Relaxed structures from a DFT study of Mn on Au's site at the 1/2⟨110⟩ 60° dislocation in Au (Fm-3m)

They can include metastable forms and reference structures, such as a clean host or a free molecule. Learned potentials proposed many of the starting structures, and made any amorphous part.

The defect in the dipole's cell (Au629Mn, net moment 4.3 μB), relaxed in PBEsol with the first 426 atoms held:
630
Lattice="43.9403 0 -0.7218 1.2405 28.2963 0.7132 0 0 8.6613" pbc="T T T"
Au 42.462 10.467 -0.264
Au 44.093 12.923 -0.321
Au 40.888 8.031 -0.162
Au 39.202 12.779 -0.186
Au 40.848 15.215 -0.201
Au 42.473 17.647 -0.219
Au 41.219 1.049 -0.068
Au 37.597 17.567 -0.061
Au 42.842 3.41 -0.025
Au 39.181 20.022 -0.03
Au 29.639 19.94 0.145
Au 34.386 19.933 0.081
Au 32.21 22.332 0.143
Au 37.485 22.38 0.122
Au 24.841 20.127 0.2
Au 19.93 20.302 0.224
Au 26.924 22.434 0.218
Au 33.931 24.628 0.185
Au 28.719 24.678 0.228
Au 3.418 10.666 0.269
Au 21.758 22.606 0.272
Au 39.146 24.696 0.317
Au 23.527 24.86 0.304
Au 1.867 8.208 0.388
Au 1.799 15.387 0.369
Au 20.11 27.293 0.397
Au 40.818 26.998 0.543
Au 42.774 22.468 0.58
Au 0.494 5.775 0.713
Au 44.384 24.811 0.692
Au 2.457 1.239 0.805
Au 4.097 3.591 0.917
Au 7.662 1.351 1.085
Au 18.012 1.334 1.193
Au 12.848 1.4 1.218
Au 5.761 5.899 1.224
Au 43.357 8.107 1.224
Au 40.011 10.398 1.245
Au 41.647 12.837 1.196
Au 43.294 15.285 1.17
Au 38.634 0.983 1.28
Au 9.334 3.659 1.262
Au 14.542 3.7 1.284
Au 16.305 5.97 1.303
Au 38.409 15.168 1.304
Au 40.026 17.601 1.315
Au 41.597 20.023 1.274
Au 43.805 1.14 1.448
Au 40.27 3.332 1.357
Au 41.872 5.698 1.374
Au 11.007 5.981 1.366
Au 9.122 8.33 1.445
Au 13.89 8.419 1.369
Au 15.572 10.831 1.417
Au 35.174 17.517 1.433
Au 10.721 10.801 1.496
Au 12.356 13.234 1.533
Au 17.24 13.196 1.471
Au 18.917 15.545 1.533
Au 36.775 19.988 1.486
Au 4.005 22.616 1.545
Au 2.067 27.171 1.468
Au 5.866 10.718 1.619
Au 7.485 13.149 1.627
Au 9.132 15.587 1.625
Au 14.023 15.634 1.564
Au 20.619 17.889 1.6
Au 10.79 18.008 1.618
Au 15.715 18.008 1.606
Au 32.012 19.907 1.557
Au 27.253 20.022 1.619
Au 7.477 20.34 1.625
Au 12.456 20.394 1.639
Au 34.857 22.341 1.558
Au 29.556 22.365 1.624
Au 9.081 22.722 1.625
Au 31.326 24.63 1.641
Au 5.604 24.982 1.56
Au 7.237 27.334 1.633
Au 4.296 8.295 1.67
Au 4.246 15.476 1.737
Au 5.88 17.917 1.686
Au 2.531 20.204 1.712
Au 22.399 20.224 1.661
Au 17.445 20.357 1.665
Au 40.108 22.419 1.679
Au 24.326 22.521 1.693
Au 14.144 22.739 1.703
Au 19.211 22.674 1.725
Au 36.535 24.66 1.654
Au 26.117 24.762 1.71
Au 10.732 25.063 1.705
Au 0.971 10.565 1.813
Au 2.598 13.026 1.765
Au 0.98 17.745 1.847
Au 20.953 24.951 1.775
Au 15.841 25.058 1.786
Au 38.207 26.967 1.826
Au 12.407 27.382 1.825
Au 17.54 27.356 1.858
Au 41.772 24.726 1.986
Au 43.414 27.073 2.108
Au 1.488 3.501 2.22
Au 3.093 5.848 2.314
Au 5.052 1.319 2.366
Au 10.262 1.38 2.627
Au 6.723 3.623 2.591
Au 42.462 10.467 2.623
Au 44.093 12.923 2.566
Au 44.024 20.101 2.555
Au 15.429 1.388 2.66
Au 11.938 3.695 2.737
Au 17.148 3.66 2.698
Au 40.888 8.031 2.725
Au 39.202 12.779 2.701
Au 40.848 15.215 2.687
Au 42.473 17.647 2.668
Au 41.219 1.049 2.819
Au 8.383 5.939 2.796
Au 13.651 5.997 2.784
Au 11.514 8.386 2.846
Au 16.263 8.397 2.781
Au 37.597 17.567 2.826
Au 42.842 3.41 2.863
Au 13.146 10.839 2.897
Au 14.798 13.238 2.943
Au 39.181 20.022 2.857
Au 1.439 22.538 2.922
Au 3.031 24.902 2.941
Au 6.713 8.3 2.967
Au 8.297 10.752 2.992
Au 9.92 13.196 3.019
Au 11.576 15.624 3.033
Au 16.472 15.608 2.99
Au 18.173 17.963 3.049
Au 29.639 19.94 3.032
Au 34.386 19.933 2.969
Au 32.21 22.332 3.03
Au 37.485 22.38 3.009
Au 6.548 22.679 3.028
Au 4.653 27.264 2.984
Au 5.044 13.1 3.134
Au 6.69 15.538 3.118
Au 8.333 17.971 3.086
Au 13.252 18.023 3.052
Au 24.841 20.127 3.087
Au 4.998 20.283 3.091
Au 19.93 20.302 3.111
Au 9.963 20.378 3.069
Au 14.952 20.387 3.098
Au 26.924 22.434 3.105
Au 11.613 22.74 3.112
Au 33.931 24.628 3.072
Au 28.719 24.678 3.115
Au 8.168 25.039 3.072
Au 3.418 10.666 3.156
Au 3.428 17.845 3.199
Au 21.758 22.606 3.159
Au 16.676 22.719 3.165
Au 39.146 24.696 3.204
Au 23.527 24.86 3.191
Au 18.393 25.019 3.232
Au 13.289 25.069 3.204
Au 9.827 27.364 3.191
Au 1.867 8.208 3.275
Au 1.799 15.387 3.256
Au 20.11 27.293 3.284
Au 14.975 27.384 3.3
Au 40.818 26.998 3.43
Au 42.774 22.468 3.467
Au 0.494 5.775 3.6
Au 44.384 24.811 3.579
Au 2.457 1.239 3.692
Au 4.097 3.591 3.804
Au 7.662 1.351 3.972
Au 18.012 1.334 4.08
Au 12.848 1.4 4.105
Au 9.334 3.659 4.149
Au 5.761 5.899 4.111
Au 43.357 8.107 4.111
Au 40.011 10.398 4.132
Au 41.647 12.837 4.083
Au 43.294 15.285 4.057
Au 38.634 0.983 4.167
Au 40.27 3.332 4.244
Au 14.542 3.7 4.171
Au 16.305 5.97 4.191
Au 38.409 15.168 4.191
Au 40.026 17.601 4.202
Au 41.597 20.023 4.161
Au 43.805 1.14 4.335
Au 41.872 5.698 4.261
Au 11.007 5.981 4.253
Au 9.122 8.33 4.332
Au 13.89 8.419 4.257
Au 15.572 10.831 4.304
Au 35.174 17.517 4.32
Au 10.721 10.801 4.383
Au 12.356 13.234 4.42
Au 17.24 13.196 4.358
Au 18.917 15.545 4.42
Au 32.012 19.907 4.444
Au 36.775 19.988 4.373
Au 34.857 22.341 4.445
Au 4.005 22.616 4.433
Au 5.604 24.982 4.447
Au 2.067 27.171 4.355
Au 5.866 10.718 4.506
Au 7.485 13.149 4.514
Au 9.132 15.587 4.512
Au 14.023 15.634 4.451
Au 20.619 17.889 4.487
Au 10.79 18.008 4.505
Au 15.715 18.008 4.493
Au 27.253 20.022 4.506
Au 22.399 20.224 4.548
Au 7.477 20.34 4.512
Au 12.456 20.394 4.526
Au 29.556 22.365 4.511
Au 9.081 22.722 4.512
Au 31.326 24.63 4.528
Au 36.535 24.66 4.541
Au 7.237 27.334 4.52
Au 4.296 8.295 4.557
Au 4.246 15.476 4.624
Au 5.88 17.917 4.573
Au 2.531 20.204 4.599
Au 17.445 20.357 4.552
Au 40.108 22.419 4.566
Au 24.326 22.521 4.58
Au 14.144 22.739 4.59
Au 19.211 22.674 4.612
Au 26.117 24.762 4.597
Au 10.732 25.063 4.592
Au 0.971 10.565 4.7
Au 2.598 13.026 4.652
Au 0.98 17.745 4.734
Au 20.953 24.951 4.662
Au 15.841 25.058 4.673
Au 38.207 26.968 4.713
Au 12.407 27.382 4.712
Au 17.54 27.356 4.746
Au 41.772 24.726 4.873
Au 43.414 27.073 4.996
Au 1.488 3.501 5.107
Au 3.093 5.848 5.201
Au 5.052 1.319 5.253
Au 44.024 20.101 5.442
Au 10.262 1.38 5.514
Au 15.429 1.388 5.547
Au 6.723 3.623 5.478
Au 42.462 10.467 5.51
Au 44.093 12.923 5.453
Au 11.938 3.695 5.624
Au 17.148 3.66 5.586
Au 40.888 8.031 5.612
Au 39.202 12.779 5.588
Au 40.848 15.215 5.574
Au 42.473 17.647 5.555
Au 41.219 1.049 5.706
Au 8.383 5.94 5.683
Au 13.651 5.997 5.671
Au 11.514 8.386 5.733
Au 16.263 8.397 5.668
Au 37.597 17.567 5.713
Au 39.181 20.022 5.744
Au 42.842 3.41 5.75
Au 13.145 10.839 5.784
Au 14.798 13.238 5.83
Au 1.439 22.538 5.809
Au 3.031 24.902 5.828
Au 6.713 8.3 5.855
Au 8.297 10.752 5.879
Au 9.92 13.196 5.906
Au 11.576 15.624 5.92
Au 16.472 15.608 5.877
Au 13.252 18.023 5.939
Au 18.173 17.963 5.936
Au 29.639 19.94 5.92
Au 34.386 19.933 5.856
Au 32.21 22.332 5.917
Au 37.485 22.38 5.896
Au 6.548 22.679 5.916
Au 4.653 27.264 5.871
Au 3.418 10.666 6.043
Au 5.044 13.1 6.021
Au 6.69 15.538 6.005
Au 8.333 17.971 5.973
Au 24.841 20.127 5.974
Au 4.998 20.283 5.978
Au 19.93 20.302 5.998
Au 9.963 20.378 5.956
Au 14.952 20.387 5.985
Au 26.924 22.434 5.992
Au 21.758 22.606 6.046
Au 11.613 22.74 5.999
Au 33.931 24.628 5.959
Au 28.719 24.678 6.002
Au 8.168 25.039 5.959
Au 1.799 15.387 6.143
Au 3.428 17.845 6.086
Au 16.676 22.719 6.052
Au 39.146 24.696 6.091
Au 23.527 24.86 6.078
Au 18.393 25.019 6.119
Au 13.289 25.069 6.091
Au 9.827 27.364 6.078
Au 1.867 8.208 6.162
Au 20.11 27.293 6.171
Au 14.975 27.384 6.187
Au 40.818 26.998 6.317
Au 42.774 22.468 6.354
Au 0.494 5.775 6.487
Au 44.384 24.811 6.466
Au 2.457 1.239 6.579
Au 4.097 3.591 6.692
Au 7.662 1.351 6.859
Au 43.294 15.285 6.944
Au 18.012 1.334 6.968
Au 12.848 1.4 6.992
Au 9.334 3.659 7.037
Au 5.761 5.899 6.998
Au 43.357 8.107 6.999
Au 40.011 10.398 7.019
Au 41.647 12.837 6.971
Au 41.597 20.023 7.048
Au 38.634 0.983 7.053
Au 40.27 3.332 7.131
Au 14.542 3.7 7.058
Au 41.872 5.698 7.149
Au 11.007 5.981 7.14
Au 16.305 5.97 7.078
Au 13.89 8.419 7.144
Au 38.409 15.168 7.079
Au 40.026 17.601 7.09
Au 43.805 1.14 7.223
Au 9.122 8.33 7.219
Au 15.572 10.831 7.191
Au 17.24 13.196 7.245
Au 35.174 17.517 7.208
Au 2.067 27.171 7.242
Au 10.721 10.801 7.27
Au 12.356 13.234 7.307
Au 18.917 15.545 7.307
Au 14.023 15.634 7.338
Au 32.012 19.907 7.332
Au 36.775 19.988 7.26
Au 34.857 22.341 7.333
Au 4.005 22.616 7.32
Au 5.604 24.982 7.334
Au 4.296 8.295 7.444
Au 5.866 10.718 7.393
Au 7.485 13.149 7.402
Au 9.132 15.587 7.399
Au 20.619 17.889 7.374
Au 10.79 18.008 7.392
Au 15.715 18.008 7.38
Au 27.253 20.022 7.394
Au 22.399 20.224 7.435
Au 7.477 20.34 7.399
Au 12.456 20.394 7.413
Au 17.445 20.357 7.439
Au 29.556 22.365 7.399
Au 9.081 22.722 7.399
Au 31.326 24.63 7.415
Au 36.535 24.66 7.429
Au 7.237 27.334 7.407
Au 2.598 13.026 7.539
Au 4.246 15.476 7.511
Au 5.88 17.917 7.461
Au 2.531 20.204 7.486
Au 40.108 22.419 7.454
Au 24.326 22.521 7.468
Au 14.144 22.739 7.477
Au 19.211 22.674 7.499
Au 26.117 24.762 7.485
Au 20.953 24.951 7.549
Au 10.732 25.063 7.479
Au 0.971 10.565 7.586
Au 0.98 17.745 7.621
Au 15.841 25.058 7.56
Au 38.207 26.967 7.601
Au 12.407 27.382 7.599
Au 17.54 27.356 7.633
Au 41.772 24.726 7.76
Au 43.414 27.073 7.883
Au 1.488 3.502 7.994
Au 5.052 1.319 8.14
Au 3.093 5.848 8.088
Au 44.024 20.101 8.33
Au 10.262 1.38 8.401
Au 15.429 1.388 8.434
Au 6.723 3.623 8.365
Au 11.938 3.695 8.511
Au 17.148 3.66 8.472
Au 8.383 5.939 8.569
Au 13.651 5.997 8.558
Au 11.514 8.386 8.62
Au 16.263 8.397 8.555
Au 6.713 8.3 8.741
Au 13.146 10.839 8.671
Au 14.798 13.238 8.717
Au 1.439 22.538 8.695
Au 3.031 24.902 8.715
Au 8.297 10.752 8.766
Au 9.92 13.196 8.793
Au 11.576 15.624 8.807
Au 16.472 15.608 8.764
Au 13.252 18.023 8.826
Au 18.173 17.963 8.823
Au 9.963 20.378 8.843
Au 6.548 22.679 8.802
Au 8.168 25.039 8.846
Au 4.653 27.264 8.757
Au 5.044 13.1 8.908
Au 6.69 15.538 8.892
Au 8.333 17.971 8.86
Au 4.998 20.283 8.865
Au 14.952 20.387 8.872
Au 11.613 22.74 8.886
Au 16.676 22.719 8.939
Au 3.428 17.845 8.973
Au 18.393 25.019 9.006
Au 13.289 25.069 8.977
Au 9.827 27.364 8.965
Au 14.975 27.384 9.074
Au 30.896 0.949 -0.378
Au 25.764 1.051 -0.358
Au 36.044 0.957 -0.276
Au 20.599 1.247 -0.286
Au 27.485 3.326 -0.31
Au 32.584 3.257 -0.281
Au 22.346 3.485 -0.264
Au 29.191 5.649 -0.258
Au 37.705 3.279 -0.155
Au 34.264 5.585 -0.189
Au 24.125 5.738 -0.237
Au 30.898 7.937 -0.188
Au 25.992 8.035 -0.21
Au 37.556 10.347 -0.158
Au 39.33 5.637 -0.108
Au 35.917 7.942 -0.145
Au 27.726 10.341 -0.142
Au 32.629 10.296 -0.13
Au 29.418 12.716 -0.069
Au 34.314 12.695 -0.106
Au 35.973 15.121 -0.089
Au 24.543 12.892 -0.036
Au 31.094 15.088 -0.017
Au 26.218 15.227 0.035
Au 32.748 17.484 0.031
Au 21.354 15.451 0.074
Au 27.898 17.571 0.098
Au 23.052 17.789 0.145
Au 30.442 26.946 0.264
Au 35.608 26.942 0.291
Au 25.273 27.1 0.326
Au 33.465 0.943 1.095
Au 28.334 0.982 1.065
Au 23.184 1.143 1.119
Au 30.032 3.279 1.137
Au 35.141 3.26 1.214
Au 24.92 3.39 1.15
Au 19.751 3.582 1.217
Au 31.726 5.592 1.219
Au 26.662 5.661 1.204
Au 21.548 5.822 1.232
Au 28.437 7.972 1.227
Au 36.797 5.597 1.296
Au 33.423 7.929 1.286
Au 38.409 7.978 1.3
Au 23.498 8.118 1.261
Au 18.647 8.321 1.306
Au 30.175 10.325 1.321
Au 35.097 10.311 1.307
Au 25.279 10.448 1.319
Au 36.759 12.73 1.304
Au 20.421 10.668 1.358
Au 31.868 12.691 1.36
Au 26.978 12.791 1.391
Au 22.111 13.004 1.426
Au 33.536 15.087 1.394
Au 28.653 15.139 1.453
Au 23.786 15.339 1.499
Au 30.322 17.502 1.51
Au 25.476 17.679 1.567
Au 33.023 26.926 1.702
Au 27.859 27.007 1.733
Au 22.688 27.201 1.809
Au 30.899 0.942 2.508
Au 25.763 1.049 2.53
Au 36.044 0.957 2.61
Au 20.598 1.246 2.602
Au 27.485 3.317 2.58
Au 32.582 3.26 2.604
Au 22.343 3.484 2.623
Au 29.2 5.622 2.648
Au 37.706 3.279 2.732
Au 34.261 5.585 2.696
Au 24.115 5.737 2.653
Au 18.943 5.908 2.709
Au 30.924 7.942 2.714
Au 35.925 7.943 2.742
Au 25.965 8.038 2.696
Au 21.052 8.217 2.724
Au 37.556 10.347 2.73
Au 39.33 5.637 2.779
Au 32.638 10.3 2.759
Au 27.72 10.368 2.758
Au 22.847 10.552 2.779
Au 17.997 10.769 2.828
Au 29.418 12.727 2.82
Au 34.315 12.697 2.782
Au 35.974 15.122 2.798
Au 24.544 12.89 2.85
Au 19.678 13.113 2.891
Au 31.095 15.091 2.871
Au 26.216 15.233 2.921
Au 32.749 17.484 2.918
Au 21.354 15.452 2.961
Au 27.899 17.571 2.986
Au 23.053 17.79 3.032
Au 30.441 26.946 3.151
Au 35.608 26.941 3.178
Au 25.272 27.098 3.213
Au 33.464 0.943 3.981
Au 28.334 0.98 3.954
Au 23.184 1.144 4.006
Au 30.033 3.278 4.024
Au 24.92 3.391 4.039
Au 35.142 3.26 4.1
Au 19.752 3.582 4.104
Au 31.727 5.593 4.11
Au 26.664 5.662 4.081
Au 21.548 5.822 4.121
Au 23.498 8.119 4.148
Au 36.797 5.598 4.182
Au 33.423 7.93 4.172
Au 28.439 7.981 4.176
Au 38.409 7.978 4.19
Au 18.647 8.321 4.196
Au 30.177 10.327 4.199
Au 35.097 10.311 4.196
Au 25.28 10.45 4.21
Au 20.421 10.668 4.243
Au 31.868 12.692 4.25
Au 36.76 12.731 4.191
Au 26.978 12.791 4.278
Au 22.111 13.005 4.312
Au 28.653 15.137 4.342
Au 33.536 15.088 4.282
Au 23.786 15.34 4.386
Au 30.322 17.501 4.398
Au 25.477 17.677 4.456
Au 33.023 26.925 4.592
Au 27.858 27.007 4.621
Au 22.688 27.202 4.696
Au 30.896 0.948 5.396
Au 25.764 1.051 5.417
Au 36.044 0.957 5.498
Au 20.599 1.247 5.489
Au 27.485 3.325 5.468
Au 32.583 3.258 5.49
Au 22.347 3.486 5.511
Au 24.128 5.739 5.543
Au 37.706 3.28 5.619
Au 29.188 5.648 5.553
Au 34.265 5.585 5.582
Au 18.943 5.907 5.596
Au 30.898 7.94 5.617
Au 35.917 7.943 5.629
Au 25.991 8.04 5.599
Au 21.059 8.218 5.611
Au 32.63 10.298 5.649
Au 37.556 10.347 5.617
Au 39.33 5.637 5.666
Au 27.727 10.337 5.66
Au 22.844 10.554 5.665
Au 17.998 10.77 5.715
Au 29.418 12.715 5.711
Au 34.315 12.695 5.669
Au 24.543 12.893 5.736
Au 35.973 15.121 5.685
Au 19.679 13.113 5.778
Au 31.093 15.088 5.759
Au 26.218 15.227 5.809
Au 21.354 15.451 5.848
Au 32.748 17.484 5.805
Au 27.898 17.57 5.873
Au 23.052 17.79 5.919
Au 30.442 26.945 6.039
Au 35.608 26.942 6.065
Au 25.273 27.099 6.101
Au 28.333 0.981 6.84
Au 33.465 0.943 6.868
Au 23.183 1.143 6.893
Au 30.03 3.283 6.912
Au 24.925 3.394 6.925
Au 35.141 3.26 6.987
Au 19.753 3.582 6.991
Au 31.739 5.584 6.994
Au 26.691 5.69 6.975
Au 21.549 5.822 7.007
Mn 28.443 7.984 7.032
Au 23.503 8.118 7.036
Au 36.797 5.597 7.07
Au 33.417 7.93 7.059
Au 38.406 7.977 7.075
Au 18.649 8.322 7.081
Au 30.156 10.291 7.088
Au 35.097 10.311 7.082
Au 25.271 10.458 7.097
Au 20.42 10.669 7.131
Au 31.866 12.688 7.136
Au 36.759 12.731 7.078
Au 26.979 12.786 7.165
Au 22.111 13.004 7.2
Au 28.653 15.137 7.229
Au 33.537 15.089 7.169
Au 23.786 15.34 7.273
Au 30.322 17.5 7.284
Au 25.477 17.676 7.342
Au 33.022 26.928 7.478
Au 27.859 27.007 7.507
Au 22.687 27.201 7.583
Au 18.943 5.908 8.483
Au 21.059 8.218 8.498
Au 22.843 10.554 8.555
Au 17.998 10.77 8.602
Au 19.678 13.113 8.665

The defect in the perfect supercell (Au242Mn, net moment 4.2 μB), relaxed in PBEsol with the first 39 atoms held:
243
Lattice="22.5026 0 1.4436 12.5015 21.2157 1.4436 0 0 8.6613" pbc="T T T"
Au 7.501 7.072 1.444
Au 9.168 9.429 1.444
Au 8.334 4.715 2.887
Au 10.001 7.072 2.887
Au 6.667 9.429 2.887
Au 11.668 9.429 2.887
Au 26.67 9.429 2.887
Au 18.336 11.787 2.887
Au 23.336 11.787 2.887
Au 20.002 14.144 2.887
Au 21.669 16.501 2.887
Au 7.501 7.072 4.331
Au 9.168 9.429 4.331
Au 20.836 11.787 4.331
Au 22.503 14.144 4.331
Au 8.334 4.715 5.774
Au 10.001 7.072 5.774
Au 6.667 9.429 5.774
Au 11.668 9.429 5.774
Au 26.67 9.429 5.774
Au 18.336 11.787 5.774
Au 23.336 11.787 5.774
Au 20.002 14.144 5.774
Au 21.669 16.501 5.774
Au 7.501 7.072 7.218
Au 9.168 9.429 7.218
Au 20.836 11.787 7.218
Au 22.503 14.144 7.218
Au 8.334 4.715 8.661
Au 10.001 7.072 8.661
Au 6.667 9.429 8.661
Au 11.668 9.429 8.661
Au 26.67 9.429 8.661
Au 18.336 11.787 8.661
Au 23.336 11.787 8.661
Au 20.002 14.144 8.661
Au 21.669 16.501 8.661
Au 20.836 11.787 10.105
Au 22.503 14.144 10.105
Au 2.494 0 1.478
Au 7.5 0 1.463
Au 12.505 0 1.471
Au 17.537 0 1.465
Au 22.468 -0.002 1.466
Au 19.181 2.324 1.464
Au 4.164 2.355 1.468
Au 9.166 2.357 1.46
Au 14.169 2.355 1.473
Au 5.832 4.713 1.455
Au 10.835 4.713 1.453
Au 15.837 4.713 1.473
Au 12.502 7.07 1.453
Au 17.504 7.067 1.467
Au 14.169 9.429 1.456
Au 10.835 11.788 1.456
Au 15.835 11.788 1.457
Au 12.499 14.15 1.468
Au 14.165 16.504 1.475
Au 5.005 0 2.915
Au 9.998 0 2.908
Au 15.006 0 2.92
Au 20.004 0 2.894
Au 1.667 2.354 2.919
Au 6.664 2.357 2.907
Au 11.668 2.356 2.909
Au 16.676 2.351 2.917
Au 21.67 2.358 2.929
Au 3.332 4.713 2.907
Au 13.336 4.712 2.907
Au 18.337 4.71 2.918
Au 23.335 4.713 2.913
Au 5 7.07 2.893
Au 15.002 7.071 2.907
Au 20.002 7.069 2.908
Au 25.002 7.071 2.9
Au 16.669 9.43 2.902
Au 21.669 9.428 2.896
Au 8.335 11.788 2.897
Au 13.334 11.787 2.902
Au 28.338 11.788 2.894
Au 10.001 14.147 2.91
Au 15.001 14.146 2.908
Au 25.004 14.146 2.894
Au 30.005 14.148 2.907
Au 11.665 16.506 2.921
Au 16.666 16.504 2.909
Au 26.673 16.505 2.908
Au 31.671 16.512 2.917
Au 13.325 18.865 2.92
Au 18.333 18.86 2.91
Au 23.337 18.859 2.907
Au 28.346 18.864 2.918
Au 33.323 18.89 2.911
Au 9.165 2.357 4.347
Au 5.832 4.713 4.342
Au 10.835 4.713 4.34
Au 12.502 7.07 4.34
Au 22.502 7.07 4.349
Au 14.168 9.43 4.344
Au 19.169 9.428 4.343
Au 24.169 9.428 4.336
Au 10.834 11.788 4.343
Au 15.835 11.786 4.344
Au 25.836 11.787 4.333
Au 17.501 14.146 4.341
Au 27.504 14.146 4.345
Au 19.168 16.502 4.341
Au 24.171 16.503 4.343
Au 20.836 18.859 4.347
Au 2.493 0 4.365
Au 7.502 0 4.355
Au 12.495 0 4.357
Au 17.51 0.001 4.367
Au 22.492 -0.001 4.371
Au 19.17 2.35 4.367
Au 4.162 2.355 4.358
Au 14.174 2.354 4.358
Au 15.839 4.71 4.357
Au 20.832 4.714 4.362
Au 17.5 7.075 4.354
Au 12.502 14.141 4.356
Au 14.163 16.506 4.36
Au 29.171 16.503 4.358
Au 15.828 18.862 4.361
Au 25.84 18.861 4.356
Au 30.834 18.857 4.375
Au 4.995 0 5.801
Au 10 0 5.8
Au 15.005 0 5.806
Au 19.998 0 5.847
Au 1.655 2.351 5.809
Au 6.665 2.357 5.795
Au 11.668 2.356 5.794
Au 16.676 2.351 5.811
Au 21.67 2.359 5.805
Au 3.33 4.71 5.795
Au 13.336 4.712 5.793
Au 18.336 4.71 5.804
Au 23.334 4.713 5.802
Au 4.999 7.069 5.78
Au 15.002 7.071 5.793
Au 20.001 7.069 5.798
Au 25.002 7.07 5.787
Au 16.669 9.43 5.793
Au 21.668 9.428 5.783
Au 8.334 11.788 5.785
Au 13.334 11.786 5.793
Au 28.337 11.788 5.781
Au 10.001 14.147 5.799
Au 15 14.145 5.794
Au 25.003 14.145 5.782
Au 30.004 14.146 5.794
Au 11.665 16.506 5.807
Au 16.666 16.504 5.795
Au 26.671 16.503 5.796
Au 31.672 16.502 5.807
Au 13.325 18.864 5.815
Au 18.333 18.86 5.795
Au 23.338 18.859 5.794
Au 28.334 18.862 5.808
Au 33.334 18.866 5.814
Au 7.496 0 7.241
Au 12.507 0 7.244
Au 4.162 2.355 7.244
Au 9.167 2.357 7.234
Au 14.168 2.355 7.244
Au 5.832 4.713 7.229
Au 10.835 4.713 7.227
Au 15.837 4.712 7.243
Au 12.502 7.07 7.227
Au 17.503 7.066 7.241
Au 22.501 7.067 7.237
Au 14.169 9.428 7.232
Au 19.169 9.428 7.231
Au 24.168 9.428 7.223
Au 10.834 11.788 7.231
Au 15.834 11.788 7.232
Au 25.836 11.786 7.221
Au 12.499 14.149 7.243
Au 17.5 14.146 7.228
Au 27.503 14.144 7.232
Au 14.165 16.503 7.245
Au 19.168 16.503 7.228
Au 24.17 16.503 7.23
Au 29.17 16.503 7.247
Au 15.832 18.861 7.246
Au 20.835 18.859 7.233
Au 25.838 18.86 7.246
Au 2.487 0 7.251
Au 17.534 0.002 7.272
Au 22.465 0 7.273
Au 19.18 2.326 7.27
Au 20.833 4.704 7.251
Au 30.834 18.857 7.25
Au 4.993 0 8.689
Au 10.004 0 8.683
Au 15.012 0 8.695
Mn 20.001 0 8.7
Au 21.645 2.324 8.699
Au 1.657 2.352 8.692
Au 6.666 2.357 8.68
Au 11.668 2.356 8.682
Au 16.664 2.36 8.695
Au 3.33 4.711 8.681
Au 13.336 4.713 8.681
Au 18.339 4.702 8.693
Au 23.333 4.71 8.688
Au 5 7.069 8.667
Au 15.003 7.07 8.681
Au 20.002 7.067 8.684
Au 25.003 7.072 8.674
Au 16.67 9.427 8.678
Au 21.668 9.428 8.67
Au 8.335 11.788 8.672
Au 13.334 11.789 8.678
Au 28.338 11.789 8.668
Au 10 14.148 8.685
Au 15 14.147 8.682
Au 25.004 14.146 8.669
Au 30.005 14.149 8.682
Au 11.663 16.514 8.694
Au 16.666 16.503 8.682
Au 26.673 16.504 8.683
Au 31.671 16.512 8.697
Au 13.338 18.856 8.698
Au 18.334 18.859 8.683
Au 23.335 18.859 8.682
Au 28.344 18.864 8.697
Au 33.323 18.891 8.717
Au 20.834 4.703 10.133
Au 22.5 7.067 10.123
Au 19.169 9.428 10.116
Au 24.167 9.426 10.11
Au 25.834 11.783 10.107
Au 17.501 14.146 10.115
Au 27.502 14.142 10.119
Au 19.167 16.503 10.116
Au 24.171 16.503 10.117
Au 29.172 16.506 10.133
Au 15.833 18.861 10.137
Au 20.834 18.859 10.121
Au 25.84 18.861 10.132
Au 30.859 18.892 10.142
